Relaxed crystal structures

PbI2 (P3m1), relaxed in vdW-DF3-opt2:
{"group": "P3m1", "cell": {"a": 4.553, "c": 20.997}, "sites": [["Pb", "1a", 0, 0, 0], ["Pb", "1a", 0, 0, 0.3326], ["Pb", "1b", "1/3", "2/3", 0.6663], ["I", "1a", 0, 0, 0.5758], ["I", "1b", "1/3", "2/3", 0.2421], ["I", "1b", "1/3", "2/3", 0.9095], ["I", "1c", "2/3", "1/3", 0.0906], ["I", "1c", "2/3", "1/3", 0.4231], ["I", "1c", "2/3", "1/3", 0.7568]]}

PbI2 (P-3m1), relaxed in vdW-DF3-opt2:
{"group": "P-3m1", "cell": {"a": 4.557, "c": 6.979}, "sites": [["Pb", "1a", 0, 0, 0], ["I", "2d", "1/3", "2/3", 0.272]]}

PbI2 (R-3m), relaxed in vdW-DF3-opt2:
{"group": "R-3m", "cell": {"a": 4.55, "c": 21.167}, "sites": [["Pb", "3a", 0, 0, 0], ["I", "6c", 0, 0, 0.2434]]}

Pb2TeI2 (P-3m1), relaxed in vdW-DF3-opt2:
{"group": "P-3m1", "cell": {"a": 4.574, "c": 10.793}, "sites": [["Te", "1a", 0, 0, 0], ["Pb", "2d", "1/3", "2/3", 0.176], ["I", "2d", "2/3", "1/3", 0.351]]}

Pb2TeI2 (P-3m1), relaxed in vdW-DF3-opt2:
{"group": "P-3m1", "cell": {"a": 4.574, "c": 21.593}, "sites": [["Pb", "1a", 0, 0, 0], ["Te", "2d", "1/3", "2/3", 0.0878], ["Pb", "2d", "2/3", "1/3", 0.1757], ["I", "2c", 0, 0, 0.2632], ["I", "2d", "2/3", "1/3", 0.4125], ["Pb", "1b", 0, 0, 0.5]]}

SrPb3Te2I4 (P-3m1), relaxed in vdW-DF3-opt2:
{"group": "P-3m1", "cell": {"a": 4.615, "c": 21.513}, "sites": [["Pb", "1a", 0, 0, 0], ["Te", "2d", "1/3", "2/3", 0.0873], ["Pb", "2d", "2/3", "1/3", 0.1747], ["I", "2c", 0, 0, 0.2614], ["I", "2d", "2/3", "1/3", 0.4131], ["Sr", "1b", 0, 0, 0.5]]}

Pb3MgTe2I4 (P-3m1), relaxed in vdW-DF3-opt2:
{"group": "P-3m1", "cell": {"a": 4.449, "c": 21.508}, "sites": [["Pb", "1a", 0, 0, 0], ["Te", "2d", "1/3", "2/3", 0.0907], ["Pb", "2d", "2/3", "1/3", 0.1817], ["I", "2c", 0, 0, 0.2726], ["I", "2d", "2/3", "1/3", 0.4269], ["Mg", "1b", 0, 0, 0.5]]}

Pb3TeI3Cl (P-3m1), relaxed in vdW-DF3-opt2:
{"group": "P-3m1", "cell": {"a": 4.552, "c": 33.722}, "sites": [["Pb", "1a", 0, 0, 0], ["Te", "2d", "1/3", "2/3", 0.0566], ["Pb", "2d", "2/3", "1/3", 0.1138], ["Cl", "2c", 0, 0, 0.1527], ["I", "2d", "2/3", "1/3", 0.237], ["Pb", "2c", 0, 0, 0.293], ["I", "2d", "1/3", "2/3", 0.3494], ["I", "2d", "2/3", "1/3", 0.4437], ["Pb", "1b", 0, 0, 0.5]]}

Pb2TeI2 (R-3m), relaxed in vdW-DF3-opt2:
{"group": "R-3m", "cell": {"a": 4.579, "c": 32.155}, "sites": [["Te", "3a", 0, 0, 0], ["Pb", "6c", 0, 0, 0.3924], ["I", "6c", 0, 0, 0.2157]]}

Pb2TeI2 (P3m1), relaxed in vdW-DF3-opt2:
{"group": "P3m1", "cell": {"a": 4.531, "c": 21.935}, "sites": [["Pb", "1a", 0, 0, 0], ["Te", "1b", "1/3", "2/3", 0.0877], ["Pb", "1c", "2/3", "1/3", 0.179], ["I", "1b", "1/3", "2/3", 0.2705], ["I", "1c", "2/3", "1/3", 0.4163], ["Pb", "1a", 0, 0, 0.5034], ["I", "1b", "1/3", "2/3", 0.5908], ["I", "1a", 0, 0, 0.7385], ["Pb", "1b", "1/3", "2/3", 0.8256], ["Te", "1c", "2/3", "1/3", 0.913]]}

PbBiTeI3 (P3m1), relaxed in vdW-DF3-opt2:
{"group": "P3m1", "cell": {"a": 4.438, "c": 13.969}, "sites": [["Bi", "1a", 0, 0, 0], ["Te", "1b", "1/3", "2/3", 0.121], ["I", "1c", "2/3", "1/3", 0.3425], ["Pb", "1a", 0, 0, 0.4843], ["I", "1b", "1/3", "2/3", 0.624], ["I", "1c", "2/3", "1/3", 0.8528]]}
